Relaxed structures from a DFT study of randomly placed Al atoms on Ru sites in Ru2Al3 (I4/mmm); 3.0 per 100 lattice sites, or 8% of the Ru sites

They can include metastable forms, forms that only their symmetry keeps from distorting, and reference structures, such as a clean host or a free molecule. Many lattices were held, and may come from another functional. Learned potentials proposed many of the starting structures, and made any amorphous part.

A periodic cell (126 Al and 74 Ru atoms), relaxed in PBEsol with the lattice free:
200
Lattice="12.3209 -6.1665 -0.0018 -6.1646 -12.3413 -0.0024 0.0005 -0.003 -14.3289" pbc="T T T"
Al 4.617 -13.932 -12.961
Al -1.56 -7.689 -12.962
Al 4.655 -4.668 -12.987
Al 1.566 -10.787 -12.94
Ru 4.598 -16.878 -12.827
Ru -1.534 -13.921 -12.836
Ru 7.69 -13.888 -12.824
Ru 1.577 -13.836 -12.814
Ru -4.624 -10.813 -12.827
Ru -1.511 -10.759 -12.828
Ru 4.58 -10.823 -12.824
Ru 7.694 -10.793 -12.824
Ru 1.507 -7.761 -12.81
Ru 7.713 -7.725 -12.825
Ru 10.781 -7.713 -12.831
Ru 4.624 -7.643 -12.835
Ru -1.536 -4.712 -12.817
Ru 1.582 -4.64 -12.826
Ru 7.622 -4.62 -12.824
Ru 1.537 -1.537 -12.822
Al -3.062 -12.342 -11.562
Al 9.265 -9.266 -11.557
Al 6.144 -9.249 -11.561
Al 9.237 -6.153 -11.554
Al 12.275 -6.145 -11.57
Al -0.004 -3.103 -11.603
Al 3.061 -3.066 -11.587
Al 3.005 -15.458 -11.502
Al 6.209 -15.474 -11.498
Al 0.023 -15.379 -11.513
Al -0.019 -12.34 -11.532
Al 3.1 -12.338 -11.459
Al 6.181 -12.303 -11.507
Al 9.176 -12.302 -11.487
Al -3.121 -9.304 -11.507
Al -0.013 -9.265 -11.473
Al 3.136 -9.215 -11.513
Al 0.037 -6.161 -11.507
Al 3.045 -6.213 -11.499
Al 6.222 -6.232 -11.507
Al -1.518 -13.865 -9.977
Al 1.535 -4.631 -9.957
Al 1.484 -1.503 -9.984
Al 4.599 -16.946 -9.941
Al 1.537 -13.861 -9.906
Al 4.632 -13.897 -9.856
Al 7.682 -13.898 -9.926
Al -4.619 -10.845 -9.918
Al -1.544 -10.795 -9.927
Al 1.548 -10.788 -9.853
Al 4.629 -10.79 -9.913
Al 7.692 -10.752 -9.913
Al -1.564 -7.719 -9.867
Al 1.532 -7.743 -9.914
Al 4.644 -7.708 -9.923
Al 7.729 -7.745 -9.928
Al 10.789 -7.729 -9.941
Al 4.642 -4.651 -9.916
Al -1.525 -4.621 -9.927
Al 7.66 -4.619 -9.921
Ru 3.054 -15.422 -8.675
Ru 6.162 -15.444 -8.67
Ru -3.066 -12.393 -8.701
Ru -0.011 -12.337 -8.671
Ru 3.085 -12.338 -8.661
Ru 6.164 -12.335 -8.675
Ru 9.217 -12.347 -8.7
Ru -3.092 -9.274 -8.674
Ru -0.01 -9.256 -8.655
Ru 9.268 -9.257 -8.658
Ru 3.094 -9.248 -8.665
Ru 6.163 -9.246 -8.661
Ru 0.003 -6.17 -8.679
Ru 3.089 -6.16 -8.698
Ru 6.165 -6.175 -8.677
Ru 12.303 -6.172 -8.681
Ru 9.226 -6.149 -8.709
Ru 6.096 -3.072 -8.661
Ru 0.082 -3.09 -8.533
Al 3.064 -3.048 -8.491
Al 4.6 -16.965 -7.164
Al 7.691 -13.883 -7.16
Al -4.63 -10.793 -7.153
Al -1.547 -10.797 -7.151
Al 4.63 -10.8 -7.151
Al 7.699 -10.804 -7.155
Al -1.554 -7.72 -7.15
Al 4.633 -7.713 -7.151
Al 7.71 -7.705 -7.16
Al 10.688 -7.599 -7.212
Al 1.541 -4.859 -7.155
Al -1.627 -4.746 -7.204
Al 7.701 -4.635 -7.157
Al 1.52 -1.306 -7.151
Al 1.539 -13.86 -7.147
Al 4.619 -13.878 -7.15
Al -1.449 -13.773 -7.105
Al 1.545 -10.797 -7.14
Al 1.543 -7.733 -7.148
Al 4.707 -4.73 -7.123
Al -0.019 -3.089 -5.792
Ru 3 -3.085 -5.789
Ru 3.067 -15.423 -5.66
Ru 6.15 -15.433 -5.662
Ru -3.081 -12.345 -5.65
Ru 6.165 -12.339 -5.651
Ru -3.09 -9.262 -5.657
Ru 6.179 -9.253 -5.658
Ru 9.332 -9.256 -5.668
Ru 3.087 -9.245 -5.651
Ru -3.087 -6.179 -5.651
Ru 9.236 -6.161 -5.652
Ru 6.151 -3.081 -5.667
Ru 0.01 -12.321 -5.619
Ru 3.084 -12.334 -5.643
Ru -0.004 -9.25 -5.649
Ru 3.083 -6.17 -5.645
Ru 6.176 -6.183 -5.631
Ru 12.295 -6.191 -5.628
Ru -0.018 -6.147 -5.619
Al 4.601 -16.951 -4.391
Al -1.553 -13.903 -4.397
Al 1.543 -13.88 -4.378
Al 4.621 -13.888 -4.43
Al 7.685 -13.896 -4.394
Al -4.633 -10.803 -4.38
Al -1.545 -10.781 -4.388
Al 1.555 -10.778 -4.395
Al 4.632 -10.794 -4.399
Al 7.713 -10.784 -4.391
Al -1.56 -7.725 -4.412
Al 1.536 -7.719 -4.371
Al 4.634 -7.719 -4.389
Al 7.73 -7.732 -4.387
Al 4.611 -4.608 -4.438
Al 7.693 -4.614 -4.385
Al 10.736 -7.665 -4.346
Al -1.584 -4.681 -4.336
Al 1.572 -4.657 -4.34
Al 1.565 -1.512 -4.344
Al 3.09 -15.416 -2.783
Al 6.143 -15.424 -2.792
Al 9.216 -12.368 -2.774
Al -3.052 -12.333 -2.804
Al 0 -12.324 -2.805
Al 3.112 -12.337 -2.799
Al 6.151 -12.35 -2.792
Al -0.028 -9.253 -2.793
Al 3.093 -9.259 -2.793
Al 9.274 -9.254 -2.794
Al -3.082 -9.248 -2.782
Al 6.154 -9.248 -2.811
Al -0.023 -6.187 -2.78
Al 3.114 -6.175 -2.779
Al 6.158 -6.165 -2.804
Al 12.287 -6.164 -2.802
Al 9.225 -6.144 -2.775
Al 3.093 -3.098 -2.756
Al 6.145 -3.09 -2.791
Al -0.009 -3.086 -2.724
Ru -4.627 -10.833 -1.567
Ru 7.701 -10.766 -1.564
Ru 7.722 -7.731 -1.553
Ru 1.533 -1.528 -1.552
Ru 4.606 -16.963 -1.502
Ru -1.552 -13.894 -1.531
Ru 1.555 -13.861 -1.541
Ru 7.686 -13.89 -1.505
Ru -1.541 -10.796 -1.504
Ru 4.626 -10.793 -1.505
Ru 1.522 -7.731 -1.537
Ru 4.639 -7.703 -1.524
Ru 10.778 -7.706 -1.511
Ru -1.542 -4.638 -1.503
Ru 1.558 -4.624 -1.532
Ru 7.674 -4.628 -1.529
Ru 4.637 -13.895 -1.383
Ru 1.546 -10.791 -1.447
Ru -1.569 -7.706 -1.378
Ru 4.623 -4.629 -1.378
Al 2.971 -15.509 -0.063
Al 6.253 -15.534 -0.072
Al 0.086 -15.323 -0.068
Al -0.073 -12.403 -0.063
Al 3.076 -12.333 -0.106
Al 6.245 -12.239 -0.061
Al 9.13 -12.24 -0.063
Al -3.18 -9.36 -0.062
Al 0.01 -9.261 -0.098
Al 3.163 -9.174 -0.058
Al 2.984 -6.263 -0.063
Al 6.277 -6.277 -0.075
Al 0.092 -6.095 -0.058
Al 2.99 -2.993 -0.057
Al -3.098 -12.343 -0.023
Al 6.179 -9.246 -0.02
Al 9.236 -9.25 -0.016
Al 9.232 -6.17 -0.01
Al -0.002 -3.077 -0.011
Al -0.003 -0.003 -0.018

A periodic cell (126 Al and 74 Ru atoms), relaxed in PBEsol with the lattice free:
200
Lattice="-12.3199 -0.0005 -0.0041 0.0048 0.002 14.3742 0.0007 15.3887 0.0021" pbc="T T T"
Al -12.298 -0.001 0.005
Al -9.242 0.001 -0.002
Al -6.153 0.001 0.003
Al -3.101 0.001 0.004
Al -6.158 3.09 0.005
Al -0.004 9.245 0
Al -9.373 9.357 -0.001
Al -12.318 12.305 0.009
Al -9.243 12.305 0.007
Al -6.159 12.3 0.003
Al -3.076 12.309 0.011
Ru -10.772 1.534 1.523
Ru -7.692 1.55 1.502
Ru -4.63 1.546 1.513
Ru -1.546 1.522 1.51
Ru -10.787 4.607 1.517
Ru -4.604 4.602 1.532
Ru -1.548 4.615 1.503
Ru -7.702 4.702 1.504
Ru -10.711 7.701 1.514
Al -7.669 7.69 1.481
Ru -4.704 7.692 1.505
Ru -1.55 7.703 1.505
Ru -7.694 10.694 1.504
Ru -10.79 10.781 1.533
Ru -4.61 10.792 1.529
Ru -1.54 10.774 1.524
Ru -10.778 13.841 1.52
Ru -7.691 13.831 1.5
Ru -4.628 13.838 1.509
Ru -1.537 13.854 1.51
Al -0.019 3.057 2.701
Al -0.005 6.169 2.687
Al -3.117 15.362 2.736
Al -9.212 3.084 2.763
Al -6.175 3.095 2.789
Al -3.078 3.053 2.777
Al -9.274 6.119 2.838
Al -3.097 6.171 2.763
Al -3.116 9.249 2.767
Al -0.002 9.233 2.779
Al -9.256 9.304 2.838
Al -9.227 12.305 2.789
Al -6.172 12.302 2.783
Al -3.061 12.332 2.799
Al -0.014 12.325 2.772
Al -9.198 15.357 2.756
Al -6.16 15.385 2.779
Al 0 15.379 2.781
Al -6.102 6.091 2.866
Al -6.099 9.29 2.866
Al -10.695 1.467 4.305
Al -1.626 1.453 4.345
Al -10.798 4.598 4.333
Al -1.554 4.612 4.325
Al -10.717 7.75 4.332
Al -1.615 7.756 4.321
Al -7.689 1.549 4.381
Al -4.632 1.543 4.393
Al -7.719 4.626 4.417
Al -4.582 4.592 4.421
Al -4.625 7.679 4.412
Al -10.814 10.793 4.417
Al -7.695 10.776 4.408
Al -4.598 10.814 4.414
Al -1.526 10.778 4.411
Al -10.786 13.843 4.404
Al -7.685 13.84 4.396
Al -4.627 13.846 4.405
Al -1.531 13.863 4.422
Al -7.682 7.676 4.452
Ru -9.305 3.076 5.647
Ru -9.211 0.008 5.651
Ru -6.159 0.005 5.673
Ru -12.316 0.08 5.67
Ru -6.181 3.096 5.659
Ru -3.022 3.063 5.664
Ru -6.149 6.14 5.682
Ru -9.31 6.151 5.653
Ru -3.009 6.153 5.661
Ru -0.003 9.143 5.666
Ru -9.226 9.226 5.652
Ru -6.151 9.236 5.667
Ru -3.098 9.228 5.659
Ru -9.24 12.31 5.675
Ru -6.175 12.297 5.67
Ru -3.063 12.328 5.695
Ru -3.109 0.009 5.774
Al -12.289 2.954 5.804
Al -0.013 6.282 5.841
Ru -12.31 12.306 5.803
Al -4.714 1.638 7.132
Al -10.675 10.693 7.141
Al -1.642 10.7 7.146
Al -4.715 13.754 7.133
Al -10.664 13.934 7.142
Al -1.552 13.888 7.119
Al -10.635 1.434 7.241
Al -7.688 1.538 7.183
Al -1.584 1.478 7.215
Al -7.703 4.613 7.188
Al -4.611 4.608 7.19
Al -7.687 7.7 7.188
Al -4.62 7.7 7.189
Al -10.661 7.805 7.24
Al -1.666 7.809 7.247
Al -7.701 10.77 7.185
Al -4.617 10.774 7.187
Al -7.693 13.854 7.185
Al -10.615 4.61 7.261
Al -1.706 4.599 7.265
Ru 0 3.059 8.537
Ru -0.004 6.163 8.529
Al -12.304 12.317 8.56
Al -3.213 15.367 8.633
Ru -3.073 2.987 8.716
Ru -9.224 3.058 8.713
Ru -6.16 3.079 8.69
Ru -6.144 6.148 8.693
Ru -9.238 6.171 8.709
Ru -3.082 6.17 8.711
Ru -9.229 9.259 8.727
Ru -6.146 9.261 8.703
Ru -3.094 9.265 8.731
Ru -0.007 9.308 8.693
Ru -9.285 12.32 8.713
Ru -6.167 12.31 8.683
Ru -3.033 12.388 8.715
Ru -12.307 15.34 8.691
Ru -9.189 15.372 8.727
Ru -6.067 15.377 8.714
Al -10.829 4.595 9.932
Al -1.515 4.61 9.949
Al -10.816 7.696 9.945
Al -7.67 7.699 9.917
Al -10.783 1.539 9.972
Al -7.661 1.531 9.982
Al -1.475 1.532 9.992
Al -7.694 4.623 9.955
Al -4.588 4.58 9.96
Al -4.632 7.701 9.965
Al -1.515 7.695 9.964
Al -10.767 10.773 10.019
Al -7.697 10.792 9.966
Al -4.597 10.833 9.973
Al -1.578 10.768 10.031
Al -7.673 13.838 9.985
Al -10.735 13.886 10.034
Al -4.693 1.603 10.061
Al -4.679 13.769 10.06
Al -1.528 13.885 10.056
Al -9.295 6.12 11.489
Al -6.092 6.095 11.506
Al -9.261 9.254 11.518
Al -6.102 9.296 11.513
Al -12.301 0.003 11.613
Al -9.204 0.016 11.599
Al -9.22 3.084 11.573
Al -6.195 3.117 11.617
Al -3.045 3.052 11.577
Al 0.001 3.071 11.617
Al -3.078 6.169 11.569
Al 0.001 6.168 11.61
Al -3.098 9.214 11.59
Al -0.001 9.232 11.598
Al -9.219 12.308 11.606
Al -6.196 12.281 11.627
Al -3.051 12.337 11.611
Al -6.157 15.385 11.618
Al -3.089 0.012 11.662
Al -0.001 12.324 11.668
Ru -10.784 4.612 12.829
Ru -4.594 4.604 12.836
Ru -1.535 4.618 12.843
Ru -10.779 10.773 12.842
Ru -4.602 10.79 12.846
Ru -10.766 1.547 12.856
Ru -1.525 1.536 12.878
Ru -7.69 1.555 12.873
Ru -4.625 1.555 12.859
Ru -7.703 4.716 12.862
Ru -10.717 7.696 12.856
Al -7.674 7.68 12.885
Ru -4.694 7.694 12.86
Ru -1.54 7.697 12.866
Ru -7.699 10.687 12.875
Ru -1.543 10.769 12.862
Ru -7.692 13.841 12.879
Ru -4.623 13.839 12.863
Ru -10.762 13.854 12.864
Ru -1.531 13.864 12.89
Al -12.313 3.078 14.355
Al -9.232 3.083 14.363
Al -3.077 3.078 14.368
Al -9.372 6.036 14.363
Al -6.009 6.014 14.371
Al -3.082 6.152 14.36
Al -0.001 6.152 14.351
Al -3.082 9.244 14.371
Al -6.013 9.37 14.371

A periodic cell (126 Al and 74 Ru atoms), relaxed in PBEsol with the lattice free:
200
Lattice="12.3224 -6.1592 0 -6.1585 -12.3129 0.0074 0.004 -3.0716 -14.3561" pbc="T T T"
Al 6.166 -15.389 -14.35
Al 0.026 -15.366 -14.346
Al 9.138 -15.308 -14.291
Al -3.201 -12.405 -14.289
Al 0.137 -12.406 -14.285
Al 3.096 -12.327 -14.341
Al 6.163 -12.326 -14.347
Al 3.093 -9.212 -14.337
Al 0.116 -9.143 -14.285
Al 3.091 -6.146 -14.334
Ru -1.534 -10.763 -12.975
Al 10.78 -10.753 -13.01
Ru -1.538 -16.909 -12.854
Ru 4.629 -16.942 -12.864
Ru 4.629 -10.78 -12.86
Ru 4.629 -20.108 -12.828
Ru 1.543 -16.921 -12.846
Ru 7.7 -16.929 -12.843
Ru -4.631 -13.864 -12.805
Ru 1.566 -13.863 -12.813
Ru 4.632 -13.856 -12.837
Ru -1.538 -13.83 -12.847
Ru 7.697 -13.835 -12.811
Ru 1.555 -10.762 -12.844
Ru 7.763 -10.776 -12.836
Ru 1.561 -7.671 -12.8
Ru 4.625 -7.679 -12.842
Ru 7.695 -7.698 -12.846
Ru -1.537 -7.619 -12.843
Ru 1.495 -4.612 -12.818
Al 3.09 -18.476 -11.667
Al 6.142 -18.477 -11.585
Al -3.062 -15.385 -11.589
Al -0.017 -15.365 -11.582
Al 3.099 -15.405 -11.589
Al 6.16 -15.391 -11.579
Al -3.063 -12.286 -11.581
Al 0.013 -12.293 -11.574
Al 3.1 -12.316 -11.578
Al 6.158 -12.3 -11.567
Al 6.146 -9.26 -11.592
Al -3.059 -9.235 -11.573
Al -0.012 -9.232 -11.571
Al 3.116 -9.239 -11.572
Al 3.104 -6.121 -11.565
Al 6.157 -6.131 -11.602
Al 9.22 -12.332 -11.538
Al 9.196 -9.21 -11.524
Al 0.025 -6.171 -11.524
Al 0.05 -3.075 -11.499
Al 1.504 -16.882 -10.028
Al 4.624 -16.919 -10.034
Al 7.688 -16.949 -9.983
Al 1.569 -13.863 -9.971
Al 4.607 -13.863 -9.961
Al 7.693 -13.857 -9.954
Al -4.59 -13.817 -9.957
Al -1.535 -13.823 -9.97
Al 1.58 -10.77 -9.992
Al 4.632 -10.802 -9.971
Al 1.569 -7.693 -9.967
Al 4.63 -7.661 -9.987
Al 7.648 -7.705 -10.037
Al 10.801 -7.726 -10.024
Al 4.627 -4.599 -9.955
Al -1.536 -10.768 -9.944
Al 7.716 -10.784 -9.946
Al 10.762 -10.804 -9.863
Al -1.546 -7.672 -9.939
Al 1.568 -4.618 -9.945
Ru 6.084 -18.467 -8.708
Ru 3.08 -15.469 -8.687
Ru 0.004 -15.375 -8.692
Ru 6.132 -15.426 -8.72
Ru -3.077 -12.291 -8.678
Ru 0.036 -12.282 -8.726
Ru 3.096 -12.323 -8.685
Ru 6.169 -12.32 -8.685
Ru -3.094 -9.244 -8.7
Ru 0.023 -9.237 -8.718
Ru 3.124 -9.244 -8.724
Ru 6.148 -9.214 -8.731
Ru 9.227 -9.161 -8.691
Ru 6.235 -6.151 -8.707
Ru 3.094 -6.143 -8.671
Ru 0.017 -3.063 -8.699
Ru -3.046 -15.349 -8.577
Ru 0.008 -6.158 -8.558
Al 3.057 -18.461 -8.54
Ru 9.232 -12.311 -8.517
Al -1.522 -7.843 -7.259
Al 1.591 -4.549 -7.269
Al 7.691 -16.935 -7.182
Al 7.576 -13.989 -7.24
Al 4.63 -13.864 -7.181
Al -4.712 -13.761 -7.221
Al 1.541 -13.847 -7.184
Al -1.412 -13.723 -7.247
Al -1.52 -10.765 -7.186
Al 1.559 -10.769 -7.197
Al 4.634 -10.787 -7.184
Al 7.555 -10.655 -7.238
Al 10.806 -10.631 -7.234
Al 1.662 -7.824 -7.248
Al 4.628 -7.699 -7.187
Al 4.705 -4.699 -7.228
Al 4.708 -16.852 -7.129
Al 1.432 -16.816 -7.117
Al 7.581 -7.788 -7.13
Al 10.877 -7.785 -7.137
Al 9.077 -12.293 -5.841
Al 0.174 -6.151 -5.814
Ru 9.225 -6.179 -5.822
Al 3.174 -2.98 -5.794
Ru 6.15 -18.491 -5.657
Ru 3.071 -15.399 -5.668
Ru -3.08 -12.377 -5.669
Ru 0.016 -12.283 -5.673
Ru 3.105 -12.33 -5.682
Ru 3.104 -9.254 -5.678
Ru 9.231 -9.319 -5.667
Ru -3.082 -9.182 -5.665
Ru 0.021 -9.178 -5.662
Ru 6.142 -6.156 -5.668
Ru 2.993 -6.125 -5.655
Ru -0.107 -15.366 -5.635
Ru 6.165 -15.408 -5.638
Ru 6.261 -12.328 -5.644
Ru 6.133 -9.237 -5.637
Ru 0.029 -3.136 -5.622
Al 4.581 -16.963 -4.397
Al 1.532 -16.931 -4.39
Al 4.625 -13.853 -4.396
Al 1.536 -13.845 -4.391
Al -4.62 -10.804 -4.393
Al -1.54 -10.757 -4.421
Al 1.585 -10.786 -4.411
Al 4.629 -10.814 -4.387
Al -1.531 -7.681 -4.417
Al 4.591 -7.678 -4.396
Al 7.713 -7.693 -4.394
Al 10.746 -7.707 -4.441
Al 7.65 -13.927 -4.317
Al -4.653 -13.826 -4.321
Al -1.473 -13.741 -4.309
Al 7.619 -10.698 -4.297
Al 1.631 -7.772 -4.337
Al 4.624 -4.665 -4.336
Al -1.531 -4.623 -4.327
Al 1.641 -4.52 -4.279
Al 6.121 -18.481 -2.76
Al -0.022 -15.371 -2.78
Al 3.078 -15.387 -2.79
Al 6.125 -15.42 -2.768
Al 6.149 -12.351 -2.763
Al -3.065 -12.292 -2.758
Al 3.093 -12.329 -2.766
Al -3.103 -9.261 -2.836
Al 0.055 -9.264 -2.827
Al 6.11 -9.204 -2.759
Al 9.265 -9.224 -2.753
Al 3.085 -6.177 -2.751
Al 6.162 -6.178 -2.776
Al 0.024 -12.254 -2.75
Al 9.247 -12.316 -2.73
Al 3.121 -9.258 -2.746
Al 0.013 -6.16 -2.733
Al 9.243 -6.182 -2.735
Al -0.025 -3.062 -2.748
Al 3.12 -3.03 -2.687
Ru 7.68 -4.606 -1.552
Ru 4.606 -16.946 -1.494
Ru 4.621 -13.87 -1.494
Ru 7.752 -13.87 -1.526
Ru -1.526 -13.803 -1.49
Ru 1.534 -13.846 -1.52
Ru -4.609 -10.763 -1.534
Ru 1.56 -10.765 -1.505
Ru 4.63 -10.793 -1.5
Ru 7.688 -10.791 -1.545
Ru -1.535 -10.663 -1.507
Ru 1.506 -7.704 -1.512
Ru 4.615 -7.689 -1.483
Ru 7.701 -7.706 -1.504
Ru -1.536 -4.664 -1.48
Ru 1.554 -4.627 -1.523
Ru 4.62 -4.618 -1.512
Ru 1.531 -1.528 -1.497
Al -1.532 -7.766 -1.287
Ru 10.776 -7.706 -1.349
Al 0.006 -15.391 -0.002
Al 3.058 -15.4 -0.02
Al 6.163 -15.41 0.003
Al -3.084 -12.295 0.008
Al 3.077 -12.314 0.001
Al -6.052 -12.218 -0.039
Al 9.125 -9.329 -0.039
Al 6.16 -6.145 0
Al 9.117 -6.064 -0.046
Al 0.116 -3.16 -0.026
